Relaxed structures from a DFT study of Zn on Nb's site at the 1/2⟨111⟩ edge dislocation in Nb (Im-3m)

They can include metastable forms and reference structures, such as a clean host or a free molecule. Learned potentials proposed many of the starting structures, and made any amorphous part.

The defect in the dipole's cell (Nb413Zn), relaxed in PBEsol with the first 234 atoms held:
414
Lattice="32.6508 0 0 0.5205 27.8185 -2.6723 0 0 8.0168" pbc="T T T"
Nb 6.192 17.789 -1.361
Nb 11.879 22.409 -1.353
Nb 14.924 26.809 -1.356
Nb 11.954 26.943 -1.353
Nb 9.033 27.004 -1.351
Nb 8.995 17.804 -1.336
Nb 11.789 17.762 -1.32
Nb 6.155 22.422 -1.344
Nb 9.017 22.437 -1.348
Nb 3.171 26.859 -1.346
Nb 6.121 26.969 -1.348
Nb 3.302 5.685 -0.053
Nb 6.39 5.885 -0.086
Nb 18.482 0.978 -0.004
Nb 0.581 1.146 -0.026
Nb 15.481 1.141 0.003
Nb 3.584 1.307 -0.032
Nb 12.477 1.31 0.004
Nb 6.557 1.438 -0.029
Nb 9.505 1.443 -0.002
Nb 21.5 5.403 -0.008
Nb 24.36 5.384 -0.013
Nb 27.224 5.407 -0.016
Nb 18.624 5.462 0.002
Nb 30.104 5.469 -0.021
Nb 0.351 5.561 -0.037
Nb 15.724 5.557 0.021
Nb 12.765 5.692 0.037
Nb 16.091 10.279 -0.03
Nb 32.67 10.267 0.012
Nb 2.693 10.448 0
Nb 13.425 10.468 -0.014
Nb 5.356 10.669 -0.003
Nb 10.761 10.688 -0.009
Nb 8.059 10.792 -0.005
Nb 13.566 15.306 0.016
Nb 5.293 15.411 -0.029
Nb 10.831 15.423 0.014
Nb 8.061 15.461 -0.008
Nb 5.227 20.105 -0.019
Nb 8.063 20.132 -0.009
Nb 10.899 20.116 -0.001
Nb 13.72 20.061 -0.001
Nb 13.863 24.626 -0.031
Nb 5.172 24.683 -0.001
Nb 8.065 24.728 -0.011
Nb 10.952 24.707 -0.021
Nb 9.659 5.895 0.06
Nb 4.67 8.166 1.25
Nb 7.227 8.385 1.241
Nb 20.5 3.145 1.339
Nb 23.394 3.094 1.328
Nb 26.281 3.11 1.319
Nb 17.57 3.249 1.349
Nb 29.187 3.184 1.31
Nb 32.135 3.3 1.299
Nb 2.482 3.455 1.286
Nb 5.515 3.633 1.29
Nb 8.533 3.694 1.328
Nb 20.587 7.726 1.312
Nb 23.418 7.691 1.316
Nb 26.255 7.699 1.328
Nb 29.085 7.746 1.334
Nb 17.778 7.8 1.318
Nb 31.895 7.833 1.331
Nb 15.009 7.916 1.344
Nb 2.006 7.959 1.305
Nb 15.299 12.77 1.318
Nb 4.395 12.996 1.317
Nb 12.624 12.958 1.338
Nb 7.131 13.103 1.322
Nb 9.905 13.091 1.343
Nb 4.333 17.747 1.3
Nb 7.125 17.8 1.319
Nb 9.928 17.796 1.343
Nb 4.239 22.39 1.33
Nb 7.11 22.431 1.327
Nb 9.97 22.432 1.323
Nb 12.837 22.391 1.317
Nb 1.178 26.762 1.334
Nb 15.924 26.755 1.314
Nb 4.16 26.903 1.324
Nb 12.938 26.906 1.319
Nb 7.095 26.991 1.324
Nb 10.002 26.994 1.32
Nb 14.587 3.4 1.363
Nb 11.556 3.588 1.361
Nb 12.324 8.103 1.392
Nb 9.76 8.363 1.449
Nb 12.713 17.734 1.354
Nb 1.583 1.199 2.643
Nb 4.579 1.356 2.639
Nb 7.54 1.46 2.65
Nb 31.067 5.497 2.647
Nb 1.327 5.598 2.631
Nb 4.307 5.744 2.611
Nb 7.445 5.911 2.619
Nb 16.988 10.227 2.637
Nb 3.465 15.334 2.638
Nb 6.213 15.436 2.649
Nb 14.843 24.587 2.638
Nb 11.918 24.685 2.648
Nb 31.23 1.042 2.654
Nb 16.484 1.085 2.673
Nb 13.477 1.254 2.675
Nb 10.491 1.409 2.674
Nb 19.585 5.438 2.669
Nb 22.454 5.392 2.662
Nb 25.314 5.388 2.658
Nb 28.182 5.424 2.655
Nb 16.697 5.521 2.687
Nb 13.761 5.641 2.702
Nb 10.708 5.841 2.738
Nb 0.913 10.322 2.68
Nb 14.311 10.4 2.653
Nb 3.578 10.52 2.668
Nb 11.655 10.622 2.663
Nb 6.257 10.727 2.669
Nb 8.96 10.781 2.669
Nb 14.467 15.253 2.684
Nb 11.748 15.392 2.689
Nb 8.987 15.458 2.673
Nb 6.172 20.118 2.656
Nb 9.008 20.131 2.667
Nb 11.842 20.102 2.672
Nb 3.228 24.626 2.676
Nb 6.139 24.705 2.668
Nb 9.026 24.729 2.659
Nb 5.519 8.267 3.889
Nb 21.468 3.121 4.008
Nb 24.356 3.092 3.997
Nb 27.246 3.13 3.988
Nb 18.552 3.208 4.018
Nb 30.165 3.218 3.98
Nb 0.478 3.348 3.967
Nb 15.587 3.345 4.031
Nb 3.492 3.516 3.958
Nb 12.568 3.525 4.036
Nb 6.523 3.672 3.973
Nb 9.539 3.677 4.014
Nb 21.529 7.71 3.985
Nb 24.364 7.689 3.992
Nb 27.2 7.711 4.003
Nb 18.711 7.77 3.987
Nb 30.025 7.771 4.008
Nb 0.172 7.871 3.996
Nb 15.926 7.873 4.006
Nb 2.905 8.016 3.965
Nb 13.208 8.029 4.043
Nb 8.07 8.384 3.988
Nb 2.602 12.876 4
Nb 13.518 12.897 4.004
Nb 5.299 13.046 3.986
Nb 8.057 13.111 4.001
Nb 10.819 13.059 4.019
Nb 13.632 17.699 4.026
Nb 5.261 17.772 3.977
Nb 8.06 17.805 4
Nb 10.86 17.782 4.021
Nb 5.198 22.408 4.001
Nb 8.063 22.436 3.999
Nb 10.923 22.423 3.994
Nb 13.797 22.369 3.985
Nb 2.176 26.812 4.002
Nb 5.144 26.94 3.997
Nb 13.928 26.86 3.991
Nb 8.065 27.003 3.995
Nb 10.976 26.972 3.992
Nb 10.613 8.295 4.126
Nb 17.484 1.03 5.343
Nb 32.231 1.093 5.322
Nb 14.479 1.197 5.348
Nb 2.585 1.254 5.315
Nb 5.571 1.402 5.312
Nb 11.483 1.362 5.349
Nb 8.523 1.462 5.334
Nb 20.543 5.418 5.339
Nb 23.407 5.386 5.333
Nb 26.268 5.395 5.329
Nb 29.142 5.445 5.326
Nb 32.032 5.528 5.313
Nb 2.31 5.639 5.299
Nb 5.342 5.82 5.266
Nb 17.893 10.18 5.306
Nb 15.199 10.337 5.321
Nb 1.804 10.383 5.349
Nb 12.541 10.544 5.335
Nb 4.464 10.599 5.34
Nb 9.86 10.743 5.339
Nb 7.158 10.771 5.339
Nb 4.376 15.377 5.312
Nb 7.136 15.454 5.328
Nb 4.285 20.088 5.324
Nb 7.117 20.128 5.332
Nb 9.954 20.126 5.343
Nb 12.782 20.083 5.344
Nb 4.203 24.656 5.346
Nb 7.102 24.72 5.337
Nb 9.988 24.722 5.328
Nb 12.888 24.658 5.317
Nb 17.661 5.49 5.352
Nb 14.746 5.596 5.37
Nb 11.752 5.76 5.393
Nb 8.58 5.912 5.356
Nb 9.91 15.445 5.353
Nb 12.66 15.353 5.362
Nb 31.147 3.257 6.648
Nb 1.477 3.4 6.634
Nb 4.504 3.579 6.631
Nb 3.794 8.084 6.621
Nb 6.368 8.347 6.551
Nb 22.432 3.104 6.676
Nb 25.318 3.097 6.667
Nb 19.529 3.174 6.687
Nb 28.215 3.155 6.657
Nb 16.581 3.294 6.699
Nb 13.58 3.459 6.709
Nb 10.547 3.64 6.699
Nb 7.53 3.692 6.659
Nb 19.647 7.746 6.658
Nb 22.473 7.699 6.658
Nb 25.31 7.691 6.669
Nb 28.143 7.726 6.677
Nb 16.848 7.834 6.669
Nb 30.961 7.8 6.679
Nb 1.093 7.912 6.66
Nb 14.101 7.968 6.701
Nb 8.903 8.386 6.742
Nb 14.409 12.833 6.669
Nb 3.497 12.938 6.667
Nb 11.725 13.014 6.689
Nb 6.211 13.083 6.66
Nb 8.982 13.107 6.681
Nb 11.458 8.194 6.768
Nb 22.614 17.143 -1.355
Nb 27.973 17.204 -1.352
Nb 30.643 17.412 -1.364
Nb 0.675 17.583 -1.376
Nb 3.411 17.714 -1.376
Nb 23.728 21.885 -1.393
Nb 20.604 22.098 -1.388
Nb 17.647 22.237 -1.374
Nb 14.756 22.339 -1.362
Nb 23.896 26.347 -1.361
Nb 20.93 26.484 -1.371
Nb 17.925 26.649 -1.364
Nb 25.293 17.043 -1.349
Nb 19.933 17.327 -1.344
Nb 17.261 17.507 -1.329
Nb 14.551 17.656 -1.32
Nb 27.01 21.932 -1.289
Nb 30.101 22.159 -1.318
Nb 33.045 22.285 -1.333
Nb 3.279 22.37 -1.342
Nb 26.834 26.374 -1.335
Nb 29.809 26.542 -1.326
Nb 32.82 26.71 -1.335
Nb 24.423 19.422 -0.064
Nb 21.89 19.607 -0.1
Nb 19.816 24.333 -0.055
Nb 24.359 0.807 -0.013
Nb 21.448 0.855 -0.01
Nb 27.266 0.859 -0.015
Nb 30.227 0.989 -0.017
Nb 21.572 10.049 -0.035
Nb 24.369 10.017 -0.017
Nb 27.169 10.045 0.005
Nb 18.805 10.141 -0.038
Nb 29.945 10.127 0.015
Nb 24.378 14.729 -0.014
Nb 27.141 14.744 -0.013
Nb 21.628 14.792 -0.025
Nb 29.84 14.923 -0.014
Nb 18.943 14.961 -0.009
Nb 16.264 15.138 0.003
Nb 32.517 15.106 -0.026
Nb 2.559 15.284 -0.033
Nb 19.248 19.819 -0.044
Nb 29.552 19.777 0.026
Nb 32.278 19.939 -0.02
Nb 2.408 20.039 -0.026
Nb 16.51 19.955 -0.008
Nb 22.854 24.144 -0.04
Nb 25.862 24.094 0.001
Nb 28.894 24.258 0.023
Nb 16.812 24.499 -0.044
Nb 31.922 24.454 0.02
Nb 2.248 24.593 0.005
Nb 26.951 19.528 0.187
Nb 23.446 12.377 1.313
Nb 26.217 12.381 1.338
Nb 20.692 12.453 1.304
Nb 28.971 12.473 1.346
Nb 17.981 12.595 1.306
Nb 31.681 12.628 1.341
Nb 1.71 12.812 1.333
Nb 23.48 17.093 1.332
Nb 26.189 17.083 1.317
Nb 20.825 17.263 1.33
Nb 28.874 17.283 1.317
Nb 18.153 17.446 1.337
Nb 31.539 17.473 1.302
Nb 1.581 17.631 1.295
Nb 24.862 21.822 1.344
Nb 21.62 22.041 1.265
Nb 18.625 22.2 1.284
Nb 31.104 22.213 1.349
Nb 1.356 22.318 1.337
Nb 15.716 22.306 1.305
Nb 24.878 26.333 1.321
Nb 21.93 26.426 1.301
Nb 27.816 26.424 1.343
Nb 18.931 26.592 1.306
Nb 30.812 26.599 1.343
Nb 15.457 17.61 1.352
Nb 28.109 22.036 1.384
Nb 22.727 19.561 2.528
Nb 22.501 10.033 2.642
Nb 19.724 10.107 2.633
Nb 0.758 15.168 2.643
Nb 20.132 19.767 2.624
Nb 3.347 20.066 2.648
Nb 23.861 24.087 2.629
Nb 20.821 24.271 2.617
Nb 17.804 24.451 2.623
Nb 22.423 0.828 2.663
Nb 25.325 0.815 2.658
Nb 19.478 0.933 2.665
Nb 28.246 0.896 2.66
Nb 25.302 10.022 2.664
Nb 28.098 10.066 2.682
Nb 30.857 10.173 2.688
Nb 25.295 14.728 2.663
Nb 22.543 14.771 2.651
Nb 28.037 14.822 2.668
Nb 19.837 14.903 2.659
Nb 30.73 14.986 2.654
Nb 17.158 15.079 2.671
Zn 25.292 19.308 2.687
Nb 30.472 19.845 2.678
Nb 17.444 19.914 2.656
Nb 0.537 19.972 2.652
Nb 14.653 20.028 2.67
Nb 26.864 24.113 2.696
Nb 29.914 24.335 2.699
Nb 32.924 24.509 2.688
Nb 27.848 19.642 2.765
Nb 22.605 21.98 3.935
Nb 21.605 12.419 3.976
Nb 24.37 12.366 3.99
Nb 27.138 12.405 4.013
Nb 18.881 12.542 3.976
Nb 29.879 12.519 4.016
Nb 16.194 12.712 3.986
Nb 32.576 12.689 4.011
Nb 24.398 17.051 3.996
Nb 27.1 17.143 3.98
Nb 21.706 17.206 3.996
Nb 29.751 17.349 3.982
Nb 19.04 17.39 4.009
Nb 32.433 17.528 3.975
Nb 16.365 17.56 4.019
Nb 2.495 17.676 3.966
Nb 25.918 21.82 4.022
Nb 29.106 22.114 4.042
Nb 19.594 22.159 3.959
Nb 2.32 22.344 4.006
Nb 16.683 22.276 3.972
Nb 32.075 22.253 4.025
Nb 25.851 26.34 4.002
Nb 22.918 26.381 3.977
Nb 19.933 26.539 3.976
Nb 28.806 26.477 4.018
Nb 16.921 26.705 3.982
Nb 31.814 26.654 4.012
Nb 23.62 19.474 5.132
Nb 23.393 0.81 5.335
Nb 26.293 0.829 5.329
Nb 20.465 0.891 5.336
Nb 29.232 0.939 5.33
Nb 23.432 10.024 5.32
Nb 26.235 10.027 5.342
Nb 20.642 10.072 5.307
Nb 23.444 14.711 5.335
Nb 26.214 14.745 5.337
Nb 20.731 14.848 5.327
Nb 28.947 14.854 5.338
Nb 18.048 15.018 5.339
Nb 31.622 15.048 5.322
Nb 1.657 15.227 5.313
Nb 21.038 19.692 5.265
Nb 18.341 19.876 5.324
Nb 31.356 19.891 5.345
Nb 1.475 20.008 5.318
Nb 15.585 19.994 5.34
Nb 24.868 24.078 5.327
Nb 21.839 24.198 5.297
Nb 18.807 24.393 5.293
Nb 15.823 24.547 5.307
Nb 29.022 10.093 5.358
Nb 31.767 10.217 5.359
Nb 15.368 15.199 5.352
Nb 26.133 19.431 5.443
Nb 28.666 19.705 5.381
Nb 27.881 24.192 5.365
Nb 30.918 24.398 5.371
Nb 1.262 24.553 5.355
Nb 19.784 12.495 6.648
Nb 22.524 12.388 6.652
Nb 25.294 12.366 6.673
Nb 28.057 12.429 6.689
Nb 30.783 12.571 6.688
Nb 0.819 12.749 6.681
Nb 17.086 12.652 6.655

The defect in the dipole's cell (Nb413Zn), relaxed in PBEsol with the first 233 atoms held:
414
Lattice="32.6508 0 0 0.5205 27.8185 -2.6723 0 0 8.0168" pbc="T T T"
Nb 3.41 17.716 -1.375
Nb 6.192 17.789 -1.361
Nb 11.954 26.943 -1.353
Nb 9.033 27.004 -1.351
Nb 8.995 17.804 -1.336
Nb 3.279 22.367 -1.34
Nb 6.155 22.422 -1.344
Nb 9.017 22.437 -1.348
Nb 32.827 26.71 -1.335
Nb 3.171 26.859 -1.346
Nb 6.121 26.969 -1.348
Nb 3.302 5.685 -0.053
Nb 6.39 5.885 -0.086
Nb 30.233 0.993 -0.014
Nb 0.581 1.146 -0.026
Nb 15.481 1.141 0.003
Nb 3.584 1.307 -0.032
Nb 12.477 1.31 0.004
Nb 6.557 1.438 -0.029
Nb 9.505 1.443 -0.002
Nb 21.5 5.403 -0.008
Nb 24.36 5.384 -0.013
Nb 27.224 5.407 -0.016
Nb 18.624 5.462 0.002
Nb 30.104 5.469 -0.021
Nb 0.351 5.561 -0.037
Nb 15.724 5.557 0.021
Nb 12.765 5.692 0.037
Nb 29.946 10.129 0.016
Nb 32.67 10.267 0.012
Nb 2.693 10.448 0
Nb 13.425 10.468 -0.014
Nb 5.356 10.669 -0.003
Nb 10.761 10.688 -0.009
Nb 8.059 10.792 -0.005
Nb 2.559 15.285 -0.034
Nb 5.293 15.411 -0.029
Nb 10.831 15.423 0.014
Nb 8.061 15.461 -0.008
Nb 2.405 20.04 -0.023
Nb 5.227 20.105 -0.019
Nb 8.063 20.132 -0.009
Nb 10.899 20.116 -0.001
Nb 2.25 24.59 0.007
Nb 5.172 24.683 -0.001
Nb 8.065 24.728 -0.011
Nb 10.952 24.707 -0.021
Nb 9.659 5.895 0.06
Nb 4.67 8.166 1.25
Nb 7.227 8.385 1.241
Nb 20.5 3.145 1.339
Nb 23.394 3.094 1.328
Nb 26.281 3.11 1.319
Nb 17.57 3.249 1.349
Nb 29.187 3.184 1.31
Nb 32.135 3.3 1.299
Nb 2.482 3.455 1.286
Nb 5.515 3.633 1.29
Nb 8.533 3.694 1.328
Nb 20.587 7.726 1.312
Nb 23.418 7.691 1.316
Nb 26.255 7.699 1.328
Nb 29.085 7.746 1.334
Nb 17.778 7.8 1.318
Nb 31.895 7.833 1.331
Nb 15.009 7.916 1.344
Nb 2.006 7.959 1.305
Nb 1.711 12.812 1.332
Nb 4.395 12.996 1.317
Nb 12.624 12.958 1.338
Nb 7.131 13.103 1.322
Nb 9.905 13.091 1.343
Nb 1.579 17.634 1.296
Nb 4.333 17.747 1.3
Nb 7.125 17.8 1.319
Nb 9.928 17.796 1.343
Nb 1.353 22.313 1.34
Nb 4.239 22.39 1.33
Nb 7.11 22.431 1.327
Nb 9.97 22.432 1.323
Nb 1.178 26.762 1.334
Nb 4.16 26.903 1.324
Nb 12.938 26.906 1.319
Nb 7.095 26.991 1.324
Nb 10.002 26.994 1.32
Nb 14.587 3.4 1.363
Nb 11.556 3.588 1.361
Nb 12.324 8.103 1.392
Nb 9.76 8.363 1.449
Nb 1.583 1.199 2.643
Nb 4.579 1.356 2.639
Nb 7.54 1.46 2.65
Nb 31.067 5.497 2.647
Nb 1.327 5.598 2.631
Nb 4.307 5.744 2.611
Nb 7.445 5.911 2.619
Nb 0.761 15.171 2.644
Nb 3.465 15.334 2.638
Nb 6.213 15.436 2.649
Nb 3.344 20.066 2.65
Nb 11.918 24.685 2.648
Nb 31.23 1.042 2.654
Nb 13.477 1.254 2.675
Nb 10.491 1.409 2.674
Nb 19.585 5.438 2.669
Nb 22.454 5.392 2.662
Nb 25.314 5.388 2.658
Nb 28.182 5.424 2.655
Nb 16.697 5.521 2.687
Nb 13.761 5.641 2.702
Nb 10.708 5.841 2.738
Nb 30.86 10.171 2.688
Nb 0.913 10.322 2.68
Nb 14.311 10.4 2.653
Nb 3.578 10.52 2.668
Nb 11.655 10.622 2.663
Nb 6.257 10.727 2.669
Nb 8.96 10.781 2.669
Nb 11.748 15.392 2.689
Nb 8.987 15.458 2.673
Nb 6.172 20.118 2.656
Nb 9.008 20.131 2.667
Nb 32.925 24.504 2.688
Nb 3.228 24.626 2.676
Nb 6.139 24.705 2.668
Nb 9.026 24.729 2.659
Nb 5.519 8.267 3.889
Nb 21.468 3.121 4.008
Nb 24.356 3.092 3.997
Nb 27.246 3.13 3.988
Nb 18.552 3.208 4.018
Nb 30.165 3.218 3.98
Nb 0.478 3.348 3.967
Nb 15.587 3.345 4.031
Nb 3.492 3.516 3.958
Nb 12.568 3.525 4.036
Nb 6.523 3.672 3.973
Nb 9.539 3.677 4.014
Nb 21.529 7.71 3.985
Nb 24.364 7.689 3.992
Nb 27.2 7.711 4.003
Nb 18.711 7.77 3.987
Nb 30.025 7.771 4.008
Nb 0.172 7.871 3.996
Nb 15.926 7.873 4.006
Nb 2.905 8.016 3.965
Nb 13.208 8.029 4.043
Nb 8.07 8.384 3.988
Nb 32.579 12.689 4.011
Nb 2.602 12.876 4
Nb 5.299 13.046 3.986
Nb 8.057 13.111 4.001
Nb 10.819 13.059 4.019
Nb 2.492 17.678 3.969
Nb 5.261 17.772 3.977
Nb 8.06 17.805 4
Nb 10.86 17.782 4.021
Nb 2.317 22.342 4.008
Nb 5.198 22.408 4.001
Nb 8.063 22.436 3.999
Nb 10.923 22.423 3.994
Nb 31.825 26.657 4.012
Nb 2.176 26.812 4.002
Nb 5.144 26.94 3.997
Nb 13.928 26.86 3.991
Nb 8.065 27.003 3.995
Nb 10.976 26.972 3.992
Nb 10.613 8.295 4.126
Nb 29.24 0.946 5.333
Nb 32.231 1.093 5.322
Nb 14.479 1.197 5.348
Nb 2.585 1.254 5.315
Nb 5.571 1.402 5.312
Nb 11.483 1.362 5.349
Nb 8.523 1.462 5.334
Nb 20.543 5.418 5.339
Nb 23.407 5.386 5.333
Nb 26.268 5.395 5.329
Nb 29.142 5.445 5.326
Nb 32.032 5.528 5.313
Nb 2.31 5.639 5.299
Nb 5.342 5.82 5.266
Nb 15.199 10.337 5.321
Nb 1.804 10.383 5.349
Nb 12.541 10.544 5.335
Nb 4.464 10.599 5.34
Nb 9.86 10.743 5.339
Nb 7.158 10.771 5.339
Nb 1.658 15.23 5.313
Nb 4.376 15.377 5.312
Nb 7.136 15.454 5.328
Nb 1.47 20.009 5.324
Nb 4.285 20.088 5.324
Nb 7.117 20.128 5.332
Nb 9.954 20.126 5.343
Nb 4.203 24.656 5.346
Nb 7.102 24.72 5.337
Nb 9.988 24.722 5.328
Nb 17.661 5.49 5.352
Nb 14.746 5.596 5.37
Nb 11.752 5.76 5.393
Nb 8.58 5.912 5.356
Nb 31.768 10.217 5.36
Nb 9.91 15.445 5.353
Nb 1.266 24.55 5.356
Nb 31.147 3.257 6.648
Nb 1.477 3.4 6.634
Nb 4.504 3.579 6.631
Nb 3.794 8.084 6.621
Nb 6.368 8.347 6.551
Nb 22.432 3.104 6.676
Nb 25.318 3.097 6.667
Nb 19.529 3.174 6.687
Nb 28.215 3.155 6.657
Nb 16.581 3.294 6.699
Nb 13.58 3.459 6.709
Nb 10.547 3.64 6.699
Nb 7.53 3.692 6.659
Nb 19.647 7.746 6.658
Nb 22.473 7.699 6.658
Nb 25.31 7.691 6.669
Nb 28.143 7.726 6.677
Nb 16.848 7.834 6.669
Nb 30.961 7.8 6.679
Nb 1.093 7.912 6.66
Nb 14.101 7.968 6.701
Nb 8.903 8.386 6.742
Nb 0.82 12.751 6.68
Nb 3.497 12.938 6.667
Nb 11.725 13.014 6.689
Nb 6.211 13.083 6.66
Nb 8.982 13.107 6.681
Nb 11.458 8.194 6.768
Nb 22.565 17.087 -1.37
Nb 27.945 17.236 -1.351
Nb 19.898 17.286 -1.363
Nb 30.618 17.425 -1.366
Nb 0.664 17.586 -1.375
Nb 23.957 21.875 -1.351
Nb 20.729 22.023 -1.411
Nb 17.684 22.234 -1.385
Nb 11.881 22.415 -1.352
Nb 14.757 22.352 -1.365
Nb 20.94 26.438 -1.352
Nb 17.948 26.633 -1.361
Nb 14.936 26.808 -1.356
Nb 25.244 17.094 -1.345
Nb 17.228 17.494 -1.339
Nb 14.537 17.653 -1.321
Nb 11.786 17.761 -1.319
Nb 27.145 22.014 -1.296
Nb 30.135 22.164 -1.319
Nb 33.043 22.276 -1.329
Nb 23.886 26.344 -1.329
Nb 26.839 26.42 -1.314
Nb 29.828 26.56 -1.323
Nb 21.755 19.497 -0.18
Nb 19.205 19.798 -0.062
Nb 21.437 0.848 0.002
Nb 24.341 0.811 -0.001
Nb 27.266 0.874 -0.006
Nb 18.491 0.968 0
Nb 21.579 10.046 -0.04
Nb 24.376 10.021 -0.022
Nb 27.175 10.045 0.002
Nb 18.81 10.135 -0.043
Nb 16.092 10.277 -0.031
Nb 24.395 14.704 -0.038
Nb 21.63 14.786 -0.038
Nb 27.129 14.786 -0.012
Nb 18.919 14.926 -0.026
Nb 29.827 14.939 -0.02
Nb 16.251 15.129 -0.002
Nb 32.509 15.117 -0.026
Nb 13.562 15.301 0.014
Nb 29.517 19.795 0.007
Nb 32.255 19.928 -0.014
Nb 16.49 19.963 -0.027
Nb 13.711 20.065 0
Nb 22.893 24.099 -0.01
Nb 25.919 24.143 0.024
Nb 19.873 24.276 -0.044
Nb 28.946 24.307 0.031
Nb 16.847 24.486 -0.048
Nb 31.942 24.462 0.02
Nb 13.87 24.631 -0.033
Nb 24.271 19.458 0.135
Nb 26.852 19.587 0.088
Nb 20.699 12.445 1.289
Nb 23.456 12.372 1.304
Nb 26.227 12.39 1.326
Nb 28.973 12.481 1.339
Nb 17.979 12.583 1.299
Nb 31.679 12.635 1.339
Nb 15.299 12.766 1.315
Nb 23.455 17.058 1.31
Nb 26.152 17.138 1.318
Nb 20.769 17.221 1.318
Nb 28.838 17.303 1.312
Nb 18.122 17.432 1.328
Nb 31.512 17.482 1.304
Nb 15.433 17.604 1.343
Nb 21.8 21.872 1.264
Nb 18.672 22.19 1.274
Nb 15.718 22.323 1.294
Nb 12.834 22.398 1.316
Nb 21.929 26.383 1.327
Nb 18.955 26.559 1.314
Nb 30.831 26.612 1.346
Nb 15.94 26.75 1.315
Nb 12.705 17.733 1.355
Nb 25.137 21.935 1.369
Nb 28.173 22.083 1.367
Nb 31.104 22.205 1.352
Nb 24.864 26.354 1.353
Nb 27.831 26.466 1.356
Zn 22.58 19.368 2.549
Nb 22.508 10.034 2.637
Nb 19.727 10.1 2.629
Nb 16.991 10.228 2.635
Nb 25.302 14.743 2.65
Nb 22.544 14.755 2.631
Nb 19.824 14.89 2.639
Nb 30.719 14.998 2.65
Nb 20.027 19.736 2.561
Nb 17.376 19.922 2.64
Nb 20.9 24.18 2.623
Nb 17.846 24.424 2.623
Nb 14.851 24.592 2.636
Nb 22.408 0.822 2.674
Nb 25.311 0.823 2.67
Nb 19.481 0.917 2.675
Nb 28.249 0.909 2.666
Nb 16.492 1.079 2.676
Nb 25.309 10.022 2.659
Nb 28.101 10.072 2.68
Nb 28.029 14.833 2.658
Nb 17.142 15.066 2.663
Nb 14.463 15.247 2.682
Nb 27.739 19.671 2.712
Nb 30.403 19.84 2.672
Nb 0.535 19.968 2.653
Nb 14.649 20.036 2.668
Nb 11.837 20.105 2.674
Nb 23.905 24.087 2.686
Nb 26.93 24.198 2.707
Nb 29.949 24.364 2.705
Nb 25.157 19.498 2.79
Nb 22.851 21.862 3.926
Nb 19.665 22.114 3.927
Nb 21.614 12.411 3.961
Nb 24.38 12.371 3.983
Nb 27.147 12.412 4.002
Nb 18.88 12.531 3.965
Nb 29.88 12.527 4.013
Nb 16.191 12.703 3.981
Nb 13.518 12.894 4.001
Nb 24.384 17.063 3.979
Nb 21.671 17.156 3.983
Nb 27.053 17.179 3.986
Nb 18.999 17.37 3.989
Nb 29.726 17.361 3.983
Nb 32.413 17.536 3.97
Nb 16.332 17.55 4.013
Nb 13.625 17.696 4.027
Nb 29.144 22.125 4.04
Nb 32.077 22.237 4.02
Nb 16.691 22.286 3.966
Nb 13.797 22.379 3.985
Nb 22.904 26.358 4.005
Nb 25.847 26.381 4.03
Nb 19.951 26.499 3.988
Nb 28.825 26.509 4.024
Nb 16.944 26.692 3.985
Nb 26.099 21.951 4.073
Nb 20.948 19.628 5.133
Nb 23.374 0.811 5.344
Nb 26.286 0.847 5.339
Nb 20.461 0.875 5.347
Nb 17.494 1.019 5.347
Nb 23.441 10.021 5.315
Nb 26.242 10.03 5.339
Nb 20.649 10.072 5.302
Nb 17.894 10.177 5.304
Nb 23.456 14.74 5.311
Nb 26.224 14.746 5.333
Nb 20.713 14.803 5.314
Nb 28.929 14.884 5.327
Nb 18.03 15.002 5.329
Nb 31.615 15.055 5.319
Nb 15.356 15.186 5.348
Nb 23.504 19.441 5.273
Nb 18.309 19.861 5.291
Nb 31.337 19.885 5.334
Nb 15.566 20.006 5.339
Nb 12.777 20.088 5.347
Nb 21.896 24.148 5.315
Nb 18.865 24.348 5.297
Nb 15.849 24.541 5.303
Nb 12.891 24.663 5.317
Nb 29.025 10.097 5.356
Nb 12.656 15.35 5.361
Nb 28.625 19.729 5.377
Nb 24.901 24.114 5.356
Nb 27.935 24.248 5.379
Nb 30.949 24.41 5.371
Nb 26.033 19.502 5.454
Nb 22.534 12.385 6.639
Nb 19.786 12.479 6.634
Nb 17.082 12.642 6.648
Nb 25.304 12.37 6.663
Nb 28.061 12.443 6.679
Nb 30.782 12.578 6.685
Nb 14.408 12.828 6.667
